Relaxed surfaces of IrSbS (P213)

Miller indices refer to the conventional cell with roughly a = 6.0 Å. A slab's termination, or an adsorbate's site, needn't be the most stable one. Unless it was free, the lattice is the bulk crystal's, which may come from another functional.

A (100) slab (8 Ir, 8 S and 8 Sb atoms), relaxed in r2SCAN+D4:
24
Lattice="6.0521 0 0 0 6.0521 0 0 0 24.8787" pbc="T T F"
Sb 0.841 5.213 7.092
S 2.351 2.228 7.307
Ir 3.11 0.103 7.939
Ir 0.217 2.958 8.184
S 5.397 0.692 8.524
Sb 3.828 3.766 8.599
Sb 2.286 0.772 10.213
S 0.716 3.782 10.211
Ir 5.989 5.989 10.841
Ir 2.971 3.137 10.991
S 3.745 5.366 11.623
Sb 5.321 2.308 11.661
Sb 0.731 5.334 13.218
S 2.307 2.34 13.256
Ir 3.081 0.11 13.888
Ir 0.063 2.963 14.038
S 5.336 0.756 14.667
Sb 3.766 3.798 14.666
Sb 2.224 0.74 16.28
S 0.655 3.718 16.355
Ir 5.836 5.985 16.695
Ir 2.942 3.129 16.94
S 3.701 5.254 17.572
Sb 5.211 2.187 17.787

A (201) slab (16 Ir, 16 S and 16 Sb atoms), relaxed in r2SCAN+D4:
48
Lattice="6.0521 0 0 0 13.5329 0 0 0 24.5132" pbc="T T F"
Sb 2.223 11.858 7.045
Sb 3.229 1.988 7.066
Ir 5.909 10.807 7.558
S 3.75 9.985 7.805
Ir 3.451 4.356 7.905
S 2.107 6.266 7.886
S 5.589 4.24 8.473
S 0.76 1.06 8.579
Ir 2.966 0.135 8.902
Ir 0.054 6.507 9.003
Sb 0.75 9.073 9.157
Sb 5.349 12.654 9.159
Sb 3.692 7.044 9.792
Sb 2.359 3.676 10.056
Ir 3.082 9.565 10.12
Ir 0.009 2.664 10.2
S 3.82 1.754 10.597
S 2.365 11.885 10.554
S 5.341 9.772 11.088
S 0.633 6.357 11.255
Ir 0.129 12.091 11.56
Ir 2.928 5.468 11.75
Sb 0.787 1.012 12.012
Sb 5.291 4.405 11.983
Sb 2.265 9.128 12.53
Sb 3.813 12.521 12.501
Ir 5.954 8.065 12.764
Ir 3.155 1.442 12.953
S 3.659 7.176 13.259
S 2.315 3.761 13.426
S 0.794 11.779 13.916
S 5.391 1.648 13.959
Ir 3.035 10.869 14.313
Ir 0.056 3.968 14.393
Sb 5.385 9.857 14.458
Sb 0.666 6.489 14.721
Sb 2.323 0.879 15.354
Sb 3.776 4.46 15.356
Ir 3.08 7.026 15.51
Ir 5.992 13.398 15.611
S 3.786 12.473 15.934
S 2.563 9.293 16.04
S 5.133 7.267 16.627
Ir 0.425 9.177 16.609
S 0.724 3.548 16.708
Ir 2.883 2.726 16.955
Sb 0.203 11.545 17.447
Sb 5.249 1.675 17.468

A (110) slab (12 Ir, 12 S and 12 Sb atoms), relaxed in r2SCAN+D4:
36
Lattice="6.0521 0 0 0 8.5589 0 0 0 27.0121" pbc="T T F"
S 2.233 7.788 7.197
S 3.795 3.421 8.122
Ir 5.892 4.3 8.168
Sb 2.134 5.409 8.277
Ir 0.241 8.225 8.368
Sb 0.781 2.083 9.045
Sb 3.815 8.508 9.132
Ir 3.083 2.262 10.207
Sb 5.277 5.407 10.329
S 0.71 7.414 10.417
Ir 2.937 6.446 10.49
S 5.374 2.133 11.216
S 2.314 4.253 11.442
Ir 5.984 0.008 12.338
Sb 2.299 1.066 12.395
Ir 0.086 4.153 12.415
S 3.735 7.585 12.474
Sb 3.775 4.279 13.468
Sb 0.749 6.42 13.544
S 0.709 3.114 14.539
Sb 5.325 1.074 14.617
Ir 3.112 6.546 14.597
Ir 2.958 2.132 14.674
S 5.34 6.446 15.57
S 2.348 0.007 15.796
Ir 5.964 4.253 16.523
S 3.736 3.284 16.595
Sb 2.251 5.292 16.683
Ir 0.057 8.437 16.805
Sb 0.789 2.191 17.88
Sb 3.807 0.056 17.967
Ir 3.267 2.473 18.645
Sb 5.16 5.289 18.735
Ir 2.866 6.398 18.844
S 0.769 7.278 18.89
S 5.259 2.911 19.815

A (211) slab (20 Ir, 20 S and 20 Sb atoms), relaxed in r2SCAN+D4 with the first 24 atoms held:
60
Lattice="8.5589 0 0 0 10.4825 0 0 0 26.1908" pbc="T T F"
S 6.419 0.526 10.988
Sb 6.419 3.029 10.988
Ir 6.419 6.859 10.988
Ir 2.035 7.031 11.048
Sb 4.279 8.308 10.961
S 0 5.648 11.072
S 1.143 2.154 11.563
Sb 3.233 4.814 11.619
Ir 0 0.043 12.102
Ir 4.385 0.043 12.284
S 5.276 5.648 12.798
Sb 7.466 8.308 12.854
Sb 0 4.814 13.432
S 4.279 2.154 13.543
Ir 2.14 3.365 13.458
Ir 6.314 3.537 13.519
S 2.14 7.515 13.458
Sb 2.14 10.018 13.458
S 5.422 9.142 14.034
Sb 7.512 1.32 14.089
Ir 4.279 7.031 14.572
Ir 0.105 7.031 14.755
S 0.997 2.154 15.269
Sb 3.187 4.814 15.325
Ir 0.022 7.025 7.293
S 4.102 10.015 7.465
Sb 7.521 4.755 7.798
S 5.475 2.295 8.01
Sb 0.108 1.226 8.281
Ir 4.501 8.003 8.367
S 2.2 4.081 8.526
Sb 2.193 6.679 8.526
Ir 6.066 0.105 8.698
Ir 2.214 10.129 8.78
S 5.443 5.671 9.072
Sb 7.349 8.311 9.074
Ir 4.266 3.556 9.591
Ir 0.141 3.527 9.773
Sb 3.197 1.33 10.378
S 0.908 9.152 10.381
S 6.415 4.021 15.892
Sb 6.413 6.485 15.892
Ir 1.937 0.04 16.019
Sb 4.23 1.296 15.974
Ir 6.406 10.33 15.967
S 8.517 9.088 16.077
S 1.136 5.692 16.418
Sb 3.278 8.361 16.578
Ir 0.067 3.675 17.015
Ir 4.396 3.51 17.249
Sb 7.502 1.483 17.673
S 5.319 9.029 17.78
Ir 2.192 6.654 18.134
S 1.361 0.559 18.308
Ir 6.26 6.878 18.358
Sb 2.129 3.07 18.548
S 4.248 5.66 18.468
Sb 0.022 7.997 18.467
S 5.756 2.698 19.067
Sb 7.511 4.711 19.189
